Relaxed crystal structures

Li2CuP (P63/mmc), relaxed in PBE:
{"group": "P6_3/mmc", "cell": {"a": 4.023, "c": 7.749}, "sites": [["Li", "4f", "1/3", "2/3", 0.5841], ["Cu", "2b", 0, 0, 0.25], ["P", "2c", "1/3", "2/3", 0.25]]}

Li5CuN2 (P6/mmm), relaxed in PBE:
{"group": "P6/mmm", "cell": {"a": 3.681, "c": 7.499}, "sites": [["Cu", "1a", 0, 0, 0], ["Li", "1b", 0, 0, 0.5], ["N", "2e", 0, 0, 0.2491], ["Li", "4h", "1/3", "2/3", 0.2324]]}

Li5Cu2C12 (P-3m1), relaxed in PBE:
{"group": "P-3m1", "cell": {"a": 4.312, "c": 12.689}, "sites": [["Cu", "2d", "1/3", "2/3", 0.9899], ["Li", "2d", "1/3", "2/3", 0.198], ["Li", "2c", 0, 0, 0.0933], ["Li", "1b", 0, 0, 0.5], ["C", "12j", 0.3335, 0.0002, 0.3515]]}

Li3CuC6 (C2/m), relaxed in PBE:
{"group": "C2/m", "cell": {"a": 4.358, "b": 7.537, "c": 12.277, "beta": 99.55}, "sites": [["Li", "2a", 0, 0, 0], ["Cu", "4g", 0, 0.3336, 0], ["Li", "8j", 0.3535, 0.3295, 0.1881], ["Li", "2d", 0.5, 0, 0.5], ["C", "4i", 0.7614, 0, 0.344], ["C", "4i", 0.0941, 0, 0.3434], ["C", "8j", 0.5947, 0.1666, 0.3441], ["C", "8j", 0.2613, 0.1667, 0.3438]]}

LiCuAl2 (Fm-3m), relaxed in PBE:
{"group": "Fm-3m", "cell": {"a": 6.044}, "sites": [["Cu", "4a", 0, 0, 0], ["Li", "4b", 0.5, 0.5, 0.5], ["Al", "8c", 0.25, 0.25, 0.25]]}

Li4CuB4 (P-3m1), relaxed in PBE:
{"group": "P-3m1", "cell": {"a": 2.986, "c": 13.138}, "sites": [["Cu", "1a", 0, 0, 0], ["Li", "2d", "1/3", "2/3", 0.1639], ["Li", "2d", "1/3", "2/3", 0.3859], ["B", "2c", 0, 0, 0.2771], ["B", "2d", "1/3", "2/3", 0.7225]]}

Li6CuSi2 (P3m1), relaxed in PBE:
{"group": "P3m1", "cell": {"a": 4.265, "c": 7.758}, "sites": [["Li", "1a", 0, 0, 0], ["Cu", "1c", "2/3", "1/3", 0.1144], ["Si", "1b", "1/3", "2/3", 0.2387], ["Li", "1a", 0, 0, 0.3114], ["Li", "1c", "2/3", "1/3", 0.4386], ["Li", "1b", "1/3", "2/3", 0.5943], ["Li", "1a", 0, 0, 0.6843], ["Si", "1c", "2/3", "1/3", 0.7887], ["Li", "1b", "1/3", "2/3", 0.9143]]}

Li5Cu2C12 (P-6m2), relaxed in PBE:
{"group": "P-6m2", "cell": {"a": 4.312, "c": 12.923}, "sites": [["Cu", "1c", "1/3", "2/3", 0], ["Cu", "1e", "2/3", "1/3", 0], ["Li", "2h", "1/3", "2/3", 0.2048], ["Li", "2g", 0, 0, 0.0927], ["Li", "1b", 0, 0, 0.5], ["C", "12o", 0.3336, 0.0001, 0.3537]]}
